Relaxed structures: P63mc MoN(11-20) on Pnnm CuSe2(010)

2 cells of MoN(11-20) on 6 of CuSe2(010), with [1-100] along [100]; the film is strained by +0.8% and −0.6% in the plane and +0.2% along its normal. The learned potential PET-MAD placed the film on the substrate, for up to three pairs of terminations. DFT then relaxed up to 6 Å on each side of the interface, with the rest of the substrate held and the rest of the film rigid, and the same atoms of each slab alone.

The interface (24 Cu, 80 Mo, 80 N and 48 Se atoms), relaxed in r2SCAN+rVV10:
232
Lattice="0 10.012 0 -11.2114 0 0 0 0 40.32" pbc="T T F"
Se -7.483 3.913 6.952
Se -3.746 3.913 6.952
Se -0.009 3.913 6.952
Se -7.483 8.919 6.952
Se -3.746 8.919 6.952
Se -0.009 8.919 6.952
Cu -9.351 2.552 7.864
Cu -5.614 2.552 7.864
Cu -1.877 2.552 7.864
Cu -9.351 7.558 7.864
Cu -5.614 7.558 7.864
Cu -1.877 7.558 7.864
Se -7.48 0.889 8.226
Se -3.743 0.889 8.226
Se -0.006 0.889 8.226
Se -7.48 5.895 8.226
Se -3.743 5.895 8.226
Se -0.006 5.895 8.226
Se -9.348 3.469 10.145
Se -5.611 3.469 10.145
Se -1.874 3.469 10.145
Se -9.348 8.475 10.145
Se -5.611 8.475 10.145
Se -1.874 8.475 10.145
Cu -7.481 0.02 10.776
Cu -3.744 0.02 10.776
Cu -0.006 0.02 10.776
Cu -7.481 5.026 10.776
Cu -3.744 5.026 10.776
Cu -0.006 5.026 10.776
Se -9.347 1.563 11.507
Se -5.609 1.563 11.507
Se -1.872 1.563 11.507
Se -9.347 6.569 11.507
Se -5.609 6.569 11.507
Se -1.872 6.569 11.507
Se -3.655 9.001 13.221
Se -7.519 9.251 13.187
Se -7.388 4.109 13.286
Se -0.11 9.105 13.266
Se -0.043 3.92 13.408
Se -3.655 4.035 13.627
Cu -9.308 2.619 13.689
Cu -5.63 7.714 13.693
Cu -5.623 2.517 13.803
Cu -9.298 7.563 13.765
Cu -1.885 2.358 13.872
Cu -1.822 7.337 13.871
Se -3.812 0.977 14.532
Se -7.285 6.073 14.55
Se -7.628 1.148 14.599
Se -11.102 5.936 14.649
Se -0.282 0.782 14.937
Se -3.416 5.821 15.157
Se -9.367 8.446 16.009
Se -5.255 7.937 16.122
Se -1.333 9.228 16.619
Cu -3.643 9.856 16.631
Cu -8.331 0.455 16.849
Cu -10.958 5.493 17.021
Cu -6.658 6.045 16.954
Se -1.217 3.676 17.113
Se -5.815 3.843 17.23
Se -9.046 2.719 17.336
Se -5.994 9.84 17.283
Cu -3.415 4.698 17.43
Se -8.944 6.681 17.436
Se -3.398 1.005 18.664
Se -0.634 6.785 18.896
Cu -0.588 9.167 18.906
Se -8.998 9.707 19.043
Se -6.186 7.056 19.102
Mo -7.569 3.513 19.32
Mo -2.033 3.203 19.401
Mo -10.369 3.282 19.432
N -0.571 1.798 19.544
Mo -4.759 3.181 19.474
N -3.461 4.863 19.524
N -6.347 1.857 19.605
N -9.005 4.938 19.552
N -0.562 4.246 20.677
Mo -7.552 0.722 20.833
Mo -10.382 1.02 20.785
N -8.867 2.524 20.754
N -6.107 4.295 20.77
Mo -2.046 5.748 20.803
Mo -7.609 5.813 20.812
Mo -4.736 6.009 20.82
Mo -1.925 0.816 20.885
Mo -4.859 1.031 20.904
N -3.333 2.52 20.929
Mo -10.336 5.96 20.851
N -3.292 7.471 20.935
N -0.513 9.306 20.85
N -8.934 7.466 20.968
N -6.101 9.315 20.954
Mo -10.393 3.316 22.116
Mo -7.584 8.505 22.143
Mo -1.991 8.489 22.091
N -9.068 0.023 22.217
N -3.474 0.012 22.176
N -0.653 1.754 22.244
Mo -4.803 3.314 22.184
Mo -7.57 3.504 22.19
Mo -1.982 3.481 22.229
N -6.252 6.745 22.199
N -0.666 6.734 22.161
Mo -10.377 8.257 22.236
Mo -4.771 8.273 22.218
N -6.288 1.762 22.291
N -9.066 5.009 22.255
N -3.463 5.02 22.274
Mo -7.602 0.755 23.648
Mo -1.992 0.75 23.609
Mo -10.382 1.009 23.61
Mo -4.783 1.017 23.604
N -3.305 2.543 23.648
N -8.919 2.551 23.607
N -6.073 4.242 23.639
N -0.44 4.231 23.612
Mo -7.585 5.765 23.599
Mo -1.973 5.773 23.584
Mo -10.402 6.002 23.607
Mo -4.79 6.016 23.627
N -3.266 7.556 23.644
N -0.538 9.233 23.622
N -8.879 7.544 23.654
N -6.131 9.235 23.657
N -9.122 0.039 25.045
N -3.516 0.039 25.045
N -6.272 1.733 25.043
N -0.667 1.733 25.043
Mo -7.571 3.542 24.995
Mo -1.954 3.538 25.005
Mo -10.381 8.263 24.987
Mo -4.769 8.254 25.006
Mo -10.349 3.244 25.103
Mo -4.743 3.244 25.103
N -9.073 5.049 25.056
N -3.467 5.049 25.056
N -6.322 6.742 25.056
N -0.716 6.742 25.056
Mo -7.559 8.536 25.105
Mo -1.953 8.536 25.105
Mo -10.452 6.043 26.446
Mo -4.846 6.043 26.446
Mo -7.597 0.747 26.453
Mo -1.991 0.747 26.453
Mo -10.399 1.03 26.519
Mo -4.794 1.03 26.519
N -8.838 2.54 26.485
N -3.232 2.54 26.485
N -6.126 4.244 26.482
N -0.52 4.244 26.482
Mo -7.65 5.745 26.524
Mo -2.044 5.745 26.524
N -8.933 7.541 26.486
N -3.327 7.541 26.486
N -6.033 9.248 26.485
N -0.427 9.248 26.485
N -9.073 0.043 27.928
N -3.467 0.043 27.928
N -6.322 1.736 27.928
N -0.716 1.736 27.928
Mo -10.361 3.251 27.866
Mo -4.755 3.251 27.866
N -9.122 5.045 27.917
N -3.516 5.045 27.917
N -6.272 6.739 27.914
N -0.667 6.739 27.914
Mo -7.548 8.541 27.865
Mo -1.942 8.541 27.865
Mo -7.559 3.53 27.977
Mo -1.953 3.53 27.977
Mo -10.349 8.25 27.975
Mo -4.743 8.25 27.975
Mo -10.408 0.99 29.316
Mo -4.802 0.99 29.316
N -6.065 4.234 29.349
N -0.459 4.234 29.349
Mo -7.592 5.785 29.316
Mo -1.986 5.785 29.316
N -8.863 7.553 29.342
N -3.257 7.553 29.342
N -6.13 9.227 29.346
N -0.524 9.227 29.346
Mo -7.627 0.736 29.385
Mo -2.022 0.736 29.385
N -8.922 2.546 29.351
N -3.317 2.546 29.351
Mo -10.418 6.042 29.375
Mo -4.813 6.042 29.375
N -6.253 1.755 30.732
N -0.648 1.755 30.732
N -9.057 5.027 30.733
N -3.451 5.027 30.733
N -9.077 0.024 30.839
N -3.471 0.024 30.839
Mo -10.366 3.308 30.789
Mo -4.761 3.308 30.789
Mo -7.56 3.474 30.757
Mo -1.954 3.474 30.757
N -6.269 6.764 30.843
N -0.663 6.764 30.843
Mo -10.363 8.269 30.796
Mo -4.757 8.269 30.796
Mo -7.56 8.536 30.918
Mo -1.955 8.536 30.918
Mo -7.502 0.856 32.07
Mo -1.897 0.856 32.07
Mo -10.486 1.004 32.118
Mo -4.881 1.004 32.118
Mo -7.675 5.774 32.106
Mo -2.069 5.774 32.106
Mo -10.295 5.932 32.072
Mo -4.689 5.932 32.072
N -8.899 7.464 32.079
N -3.293 7.464 32.079
N -6.095 9.332 32.088
N -0.489 9.332 32.088
N -8.918 2.477 32.221
N -3.312 2.477 32.221
N -6.116 4.312 32.216
N -0.51 4.312 32.216
Mo -10.436 3.259 33.382
Mo -4.83 3.259 33.382
Mo -7.635 3.537 33.391
Mo -2.029 3.537 33.391
N -6.279 1.848 33.486
N -0.673 1.848 33.486
N -9.074 4.951 33.484
N -3.469 4.951 33.484

The strained slab of P63mc MoN(11-20) alone (80 Mo and 80 N atoms), relaxed in r2SCAN+rVV10:
160
Lattice="0 10.012 0 -11.2114 0 0 0 0 28" pbc="T T F"
N -6.232 1.918 7.016
N -0.627 1.918 7.016
N -9.035 5.008 7.024
N -3.43 5.008 7.024
Mo -10.443 3.311 7.088
Mo -4.837 3.311 7.088
Mo -7.638 3.634 7.087
Mo -2.033 3.634 7.087
Mo -10.419 1.091 8.343
Mo -4.813 1.091 8.343
N -8.882 2.529 8.286
N -3.277 2.529 8.286
N -6.08 4.395 8.297
N -0.474 4.395 8.297
Mo -7.498 0.845 8.403
Mo -1.893 0.845 8.403
Mo -7.606 5.836 8.355
Mo -2.001 5.836 8.355
Mo -10.294 6.082 8.414
Mo -4.688 6.083 8.414
N -8.894 7.564 8.4
N -3.289 7.564 8.4
N -6.09 9.371 8.394
N -0.485 9.371 8.394
Mo -7.558 8.589 9.583
Mo -1.952 8.589 9.583
N -9.06 0.098 9.682
N -3.455 0.098 9.682
N -6.26 1.831 9.736
N -0.654 1.831 9.736
Mo -10.368 3.368 9.671
Mo -4.763 3.367 9.671
Mo -7.564 3.55 9.7
Mo -1.958 3.55 9.7
N -9.065 5.091 9.732
N -3.459 5.091 9.732
N -6.254 6.836 9.682
N -0.648 6.836 9.682
Mo -10.351 8.358 9.707
Mo -4.745 8.358 9.707
Mo -7.587 0.813 11.111
Mo -1.981 0.813 11.111
Mo -10.372 1.081 11.117
Mo -4.766 1.081 11.117
N -8.891 2.627 11.14
N -3.285 2.627 11.14
N -6.049 4.301 11.139
N -0.444 4.301 11.139
Mo -7.572 5.846 11.124
Mo -1.967 5.846 11.124
Mo -10.389 6.101 11.115
Mo -4.783 6.101 11.115
N -8.851 7.63 11.137
N -3.245 7.63 11.137
N -6.121 9.304 11.138
N -0.516 9.304 11.138
Mo -10.361 8.33 12.509
Mo -4.755 8.33 12.509
N -9.106 0.114 12.556
N -3.5 0.114 12.556
N -6.256 1.808 12.554
N -0.651 1.808 12.554
Mo -10.333 3.319 12.614
Mo -4.727 3.319 12.614
Mo -7.55 3.621 12.559
Mo -1.944 3.621 12.559
N -9.057 5.123 12.568
N -3.451 5.123 12.568
N -6.306 6.816 12.568
N -0.7 6.816 12.568
Mo -7.543 8.611 12.616
Mo -1.937 8.611 12.616
Mo -7.581 0.821 13.964
Mo -1.975 0.821 13.964
Mo -10.383 1.104 14.03
Mo -4.778 1.104 14.03
N -8.822 2.615 13.996
N -3.216 2.615 13.996
N -6.11 4.319 13.994
N -0.504 4.319 13.994
Mo -7.634 5.82 14.036
Mo -2.028 5.82 14.036
Mo -10.436 6.117 13.957
Mo -4.83 6.117 13.957
N -8.917 7.616 13.998
N -3.311 7.616 13.998
N -6.017 9.322 13.996
N -0.411 9.322 13.996
N -9.057 0.117 15.44
N -3.451 0.117 15.44
N -6.306 1.81 15.44
N -0.7 1.81 15.44
Mo -10.345 3.325 15.378
Mo -4.739 3.325 15.378
N -9.106 5.12 15.428
N -3.5 5.12 15.428
N -6.256 6.814 15.426
N -0.651 6.814 15.426
Mo -7.532 8.616 15.376
Mo -1.927 8.616 15.376
Mo -7.543 3.605 15.488
Mo -1.937 3.605 15.488
Mo -10.333 8.325 15.486
Mo -4.727 8.325 15.486
Mo -10.392 1.065 16.827
Mo -4.786 1.065 16.827
Mo -7.576 5.859 16.827
Mo -1.971 5.859 16.827
Mo -7.611 0.811 16.896
Mo -2.006 0.811 16.896
N -8.907 2.621 16.862
N -3.301 2.621 16.862
N -6.049 4.309 16.86
N -0.444 4.309 16.86
Mo -10.402 6.117 16.886
Mo -4.797 6.117 16.886
N -8.847 7.627 16.853
N -3.241 7.627 16.853
N -6.114 9.302 16.857
N -0.508 9.302 16.857
N -6.237 1.83 18.243
N -0.632 1.83 18.243
N -9.041 5.101 18.244
N -3.436 5.101 18.244
N -9.061 0.098 18.35
N -3.455 0.098 18.35
Mo -10.35 3.383 18.3
Mo -4.745 3.383 18.3
Mo -7.544 3.549 18.269
Mo -1.938 3.549 18.269
Mo -10.347 8.344 18.307
Mo -4.741 8.344 18.307
N -6.253 6.838 18.354
N -0.647 6.838 18.354
Mo -7.545 8.611 18.429
Mo -1.939 8.611 18.429
Mo -7.486 0.93 19.582
Mo -1.881 0.93 19.582
Mo -10.471 1.079 19.629
Mo -4.865 1.079 19.629
Mo -7.659 5.849 19.617
Mo -2.053 5.849 19.617
Mo -10.279 6.007 19.583
Mo -4.673 6.007 19.583
N -8.883 7.538 19.59
N -3.277 7.538 19.59
N -6.079 9.407 19.599
N -0.473 9.407 19.599
N -8.902 2.551 19.732
N -3.296 2.551 19.732
N -6.1 4.386 19.727
N -0.494 4.386 19.727
Mo -10.42 3.334 20.893
Mo -4.815 3.334 20.893
Mo -7.619 3.611 20.902
Mo -2.013 3.611 20.902
N -6.263 1.923 20.997
N -0.657 1.923 20.997
N -9.058 5.025 20.995
N -3.453 5.025 20.995

The interface (24 Cu, 80 Mo, 80 N and 48 Se atoms), relaxed in r2SCAN+rVV10:
232
Lattice="0 10.012 0 -11.2114 0 0 0 0 40.32" pbc="T T F"
Se -7.483 3.913 7.223
Se -3.746 3.913 7.223
Se -0.009 3.913 7.223
Se -7.483 8.919 7.223
Se -3.746 8.919 7.223
Se -0.009 8.919 7.223
Cu -9.351 2.552 8.135
Cu -5.614 2.552 8.135
Cu -1.877 2.552 8.135
Cu -9.351 7.558 8.135
Cu -5.614 7.558 8.135
Cu -1.877 7.558 8.135
Se -7.48 0.889 8.497
Se -3.743 0.889 8.497
Se -0.006 0.889 8.497
Se -7.48 5.895 8.497
Se -3.743 5.895 8.497
Se -0.006 5.895 8.497
Se -9.348 3.469 10.416
Se -5.611 3.469 10.416
Se -1.874 3.469 10.416
Se -9.348 8.475 10.416
Se -5.611 8.475 10.416
Se -1.874 8.475 10.416
Cu -7.481 0.02 11.048
Cu -3.744 0.02 11.048
Cu -0.006 0.02 11.048
Cu -7.481 5.026 11.048
Cu -3.744 5.026 11.048
Cu -0.006 5.026 11.048
Se -9.347 1.563 11.778
Se -5.609 1.563 11.778
Se -1.872 1.563 11.778
Se -9.347 6.569 11.778
Se -5.609 6.569 11.778
Se -1.872 6.569 11.778
Se -3.753 3.974 13.505
Se -7.492 4.05 13.514
Se -0.018 4.057 13.523
Se -3.754 8.98 13.501
Se -7.496 9.056 13.506
Se -0.021 9.064 13.525
Cu -9.361 2.533 14.168
Cu -5.627 2.486 14.212
Cu -1.888 2.502 14.244
Cu -9.362 7.542 14.171
Cu -5.627 7.488 14.206
Cu -1.891 7.505 14.243
Se -3.771 0.865 14.876
Se -7.511 0.962 14.874
Se -0.009 0.978 14.883
Se -3.763 5.868 14.88
Se -7.508 5.969 14.882
Se -0.005 5.985 14.879
Se -5.601 3.219 16.745
Se -5.635 8.227 16.717
Se -9.405 8.563 16.748
Se -1.874 3.299 16.77
Se -9.373 3.567 16.753
Se -1.911 8.298 16.776
Cu -7.399 4.818 16.995
Cu -7.444 9.834 16.991
Cu -3.813 9.778 17.038
Cu -3.774 4.776 17.051
Cu -0.058 4.949 17.059
Cu -0.098 9.932 17.052
Se -1.959 1.188 17.944
Se -5.694 1.147 18.038
Se -5.66 6.177 18.032
Se -1.929 6.192 17.963
Se -9.376 1.665 18.177
Se -9.396 6.673 18.187
N -9.377 0.01 20.434
Mo -2.323 1.439 20.412
Mo -7.914 1.467 20.356
Mo -10.723 1.748 20.41
Mo -5.087 1.791 20.424
N -6.581 3.182 20.412
N -0.961 3.169 20.421
N -9.374 5.006 20.428
N -3.778 5.057 20.441
Mo -7.917 6.471 20.398
Mo -2.335 6.451 20.443
Mo -10.732 6.776 20.399
Mo -5.116 6.82 20.411
N -6.585 8.201 20.402
N -0.951 8.181 20.421
N -3.768 0.05 20.453
Mo -10.681 3.99 21.588
Mo -5.085 4.018 21.595
Mo -7.881 9.224 21.567
Mo -2.264 9.215 21.599
N -6.375 0.749 21.675
N -0.763 0.751 21.718
N -9.155 2.439 21.686
N -3.553 2.468 21.709
Mo -7.885 4.208 21.651
Mo -2.276 4.214 21.653
N -6.357 5.768 21.665
N -0.752 5.759 21.698
N -9.183 7.439 21.688
N -3.572 7.462 21.723
Mo -10.685 8.996 21.674
Mo -5.087 9.029 21.681
Mo -7.85 1.459 23.133
Mo -10.659 1.736 23.088
Mo -5.058 1.744 23.108
N -6.529 3.276 23.134
N -0.915 3.275 23.135
N -9.366 4.92 23.13
N -3.758 4.933 23.142
Mo -7.865 6.466 23.078
Mo -2.259 6.472 23.14
N -6.583 8.272 23.13
N -0.959 8.267 23.139
N -9.326 9.944 23.142
N -3.724 9.959 23.15
Mo -2.248 1.47 23.187
Mo -10.666 6.723 23.154
Mo -5.062 6.736 23.183
N -6.334 0.758 24.547
Mo -7.872 4.238 24.533
Mo -2.262 4.236 24.54
N -9.123 7.434 24.545
Mo -10.672 8.965 24.532
Mo -5.07 8.973 24.519
N -0.714 0.755 24.562
N -9.179 2.432 24.559
N -3.584 2.439 24.577
Mo -10.673 3.958 24.611
Mo -5.07 3.963 24.608
N -6.389 5.768 24.559
N -0.764 5.76 24.577
N -3.526 7.451 24.568
Mo -7.875 9.242 24.606
Mo -2.266 9.241 24.597
Mo -7.83 1.452 25.92
Mo -2.225 1.452 25.92
Mo -10.623 6.743 25.919
Mo -5.017 6.743 25.919
Mo -10.634 1.732 26.031
Mo -5.028 1.732 26.031
N -6.591 3.247 25.971
N -0.985 3.247 25.971
N -9.347 4.941 25.968
N -3.742 4.941 25.968
Mo -7.818 6.452 26.028
Mo -2.213 6.452 26.028
N -6.542 8.257 25.982
N -0.937 8.257 25.982
N -9.396 9.95 25.982
N -3.791 9.95 25.982
N -6.402 0.737 27.412
N -0.796 0.737 27.412
N -9.108 2.443 27.411
N -3.502 2.443 27.411
Mo -10.672 3.955 27.379
Mo -5.066 3.955 27.379
Mo -7.869 4.237 27.444
Mo -2.263 4.237 27.444
N -6.307 5.748 27.41
N -0.702 5.748 27.41
N -9.201 7.452 27.408
N -3.595 7.452 27.408
Mo -10.725 8.953 27.45
Mo -5.119 8.953 27.45
Mo -7.921 9.251 27.372
Mo -2.315 9.251 27.372
Mo -10.641 1.727 28.8
Mo -5.035 1.727 28.8
N -6.531 3.255 28.836
N -0.925 3.255 28.836
N -9.372 4.936 28.837
N -3.766 4.936 28.837
Mo -7.841 6.459 28.802
Mo -2.235 6.459 28.802
N -6.583 8.256 28.848
N -0.978 8.256 28.848
N -9.351 9.944 28.846
N -3.745 9.944 28.846
Mo -7.841 1.47 28.927
Mo -2.236 1.47 28.927
Mo -10.648 6.724 28.924
Mo -5.042 6.724 28.924
Mo -10.682 3.985 30.247
Mo -5.077 3.985 30.247
Mo -7.882 4.199 30.222
Mo -2.277 4.199 30.222
Mo -10.679 8.984 30.246
Mo -5.073 8.984 30.246
N -6.336 0.755 30.296
N -0.73 0.755 30.296
N -9.221 2.424 30.284
N -3.615 2.424 30.284
N -6.415 5.758 30.282
N -0.809 5.758 30.282
N -9.135 7.431 30.3
N -3.529 7.431 30.3
Mo -7.876 9.22 30.264
Mo -2.271 9.22 30.264
Mo -7.854 1.526 31.684
Mo -2.248 1.526 31.684
N -6.52 3.215 31.669
N -0.914 3.215 31.669
N -9.318 4.971 31.669
N -3.712 4.971 31.669
Mo -10.658 6.666 31.682
Mo -5.053 6.666 31.682
N -6.537 8.23 31.694
N -0.932 8.23 31.694
N -9.346 9.969 31.693
N -3.74 9.969 31.693
Mo -10.682 1.635 31.949
Mo -5.076 1.635 31.949
Mo -7.882 6.55 31.963
Mo -2.277 6.55 31.963
Mo -10.667 4.055 32.877
Mo -7.861 4.132 32.885
Mo -5.061 4.055 32.877
Mo -2.256 4.132 32.885
Mo -10.643 9.006 32.909
Mo -5.037 9.006 32.909
Mo -7.839 9.193 32.902
Mo -2.233 9.193 32.902
N -6.432 0.62 33.1
N -0.826 0.62 33.1
N -9.222 2.58 33.1
N -3.616 2.58 33.1
N -6.419 5.615 33.102
N -0.814 5.615 33.102
N -9.233 7.569 33.104
N -3.628 7.569 33.104

The strained slab of P63mc MoN(11-20) alone (80 Mo and 80 N atoms), relaxed in r2SCAN+rVV10:
160
Lattice="0 10.012 0 -11.2114 0 0 0 0 25.92" pbc="T T F"
N -9.392 0.002 6.631
N -3.786 0.002 6.631
N -6.584 3.094 6.642
N -0.978 3.094 6.642
N -9.395 5.008 6.624
N -3.79 5.008 6.624
N -6.595 8.098 6.617
N -0.989 8.098 6.617
Mo -7.964 1.363 6.741
Mo -2.358 1.363 6.741
Mo -10.767 1.713 6.751
Mo -5.161 1.713 6.751
Mo -7.98 6.381 6.763
Mo -2.375 6.381 6.763
Mo -10.787 6.748 6.754
Mo -5.181 6.748 6.754
Mo -10.703 3.98 7.804
Mo -5.097 3.98 7.804
Mo -7.913 9.134 7.809
Mo -2.307 9.134 7.809
Mo -7.909 4.12 7.926
Mo -2.303 4.12 7.925
N -6.378 5.674 7.947
N -0.772 5.674 7.947
Mo -10.725 8.982 7.947
Mo -5.119 8.982 7.947
N -6.404 0.662 7.968
N -0.798 0.662 7.968
N -9.184 2.434 7.953
N -3.578 2.434 7.953
N -9.202 7.431 7.96
N -3.596 7.431 7.96
Mo -10.682 1.681 9.345
Mo -5.076 1.682 9.345
Mo -7.887 6.42 9.348
Mo -2.281 6.42 9.348
Mo -7.875 1.417 9.382
Mo -2.27 1.417 9.382
N -6.547 3.218 9.385
N -0.942 3.218 9.385
N -9.408 4.877 9.374
N -3.803 4.877 9.375
Mo -10.688 6.676 9.396
Mo -5.082 6.676 9.396
N -6.616 8.218 9.379
N -1.01 8.218 9.379
N -9.357 9.897 9.39
N -3.752 9.897 9.39
N -6.362 0.724 10.806
N -0.757 0.724 10.806
N -9.215 2.376 10.821
N -3.609 2.376 10.821
Mo -7.896 4.188 10.768
Mo -2.29 4.188 10.769
N -6.411 5.721 10.818
N -0.805 5.721 10.818
N -9.161 7.381 10.807
N -3.555 7.381 10.807
Mo -10.7 8.919 10.757
Mo -5.095 8.919 10.757
Mo -10.7 3.91 10.865
Mo -5.094 3.91 10.865
Mo -7.899 9.201 10.86
Mo -2.293 9.201 10.86
Mo -7.859 1.403 12.185
Mo -2.254 1.403 12.185
N -6.62 3.197 12.236
N -1.014 3.197 12.236
N -9.376 4.891 12.233
N -3.771 4.891 12.233
Mo -10.652 6.693 12.184
Mo -5.046 6.693 12.184
N -6.571 8.207 12.247
N -0.966 8.207 12.247
N -9.425 9.9 12.247
N -3.82 9.9 12.247
Mo -10.663 1.682 12.296
Mo -5.057 1.682 12.296
Mo -7.847 6.402 12.293
Mo -2.242 6.402 12.293
Mo -10.701 3.905 13.644
Mo -5.095 3.905 13.644
Mo -7.95 9.201 13.637
Mo -2.344 9.201 13.637
N -6.431 0.687 13.677
N -0.825 0.687 13.677
N -9.137 2.394 13.676
N -3.531 2.394 13.676
Mo -7.898 4.188 13.71
Mo -2.292 4.188 13.71
N -6.336 5.698 13.675
N -0.731 5.698 13.675
N -9.23 7.402 13.673
N -3.624 7.402 13.673
Mo -10.754 8.903 13.715
Mo -5.148 8.903 13.715
Mo -10.67 1.677 15.066
Mo -5.064 1.677 15.066
N -6.56 3.205 15.101
N -0.954 3.205 15.101
N -9.401 4.886 15.103
N -3.795 4.886 15.103
Mo -7.87 6.41 15.067
Mo -2.264 6.41 15.067
N -6.612 8.206 15.113
N -1.006 8.206 15.113
N -9.38 9.894 15.111
N -3.774 9.894 15.111
Mo -7.871 1.42 15.192
Mo -2.265 1.42 15.192
Mo -10.677 6.675 15.19
Mo -5.071 6.675 15.19
N -9.25 2.374 16.549
N -3.644 2.374 16.549
Mo -10.711 3.936 16.512
Mo -5.106 3.936 16.512
Mo -7.911 4.149 16.487
Mo -2.306 4.149 16.487
N -6.444 5.708 16.548
N -0.838 5.708 16.548
Mo -10.708 8.934 16.511
Mo -5.102 8.934 16.511
Mo -7.905 9.171 16.529
Mo -2.3 9.171 16.529
N -6.365 0.705 16.561
N -0.759 0.705 16.561
N -9.164 7.381 16.565
N -3.558 7.381 16.565
Mo -7.883 1.476 17.949
Mo -2.277 1.476 17.949
N -6.549 3.165 17.935
N -0.943 3.165 17.935
N -9.347 4.921 17.935
N -3.741 4.921 17.935
Mo -10.687 6.616 17.947
Mo -5.082 6.616 17.947
N -6.566 8.18 17.96
N -0.961 8.18 17.96
N -9.375 9.919 17.959
N -3.769 9.919 17.959
Mo -10.711 1.585 18.214
Mo -5.105 1.585 18.214
Mo -7.911 6.5 18.228
Mo -2.306 6.5 18.228
Mo -10.696 4.005 19.142
Mo -5.09 4.005 19.142
Mo -7.89 4.082 19.15
Mo -2.285 4.082 19.15
Mo -10.672 8.956 19.174
Mo -5.066 8.956 19.174
Mo -7.868 9.143 19.167
Mo -2.262 9.143 19.167
N -6.461 0.57 19.366
N -0.855 0.57 19.366
N -9.251 2.53 19.365
N -3.645 2.53 19.365
N -6.448 5.565 19.367
N -0.843 5.565 19.367
N -9.262 7.52 19.369
N -3.657 7.52 19.369
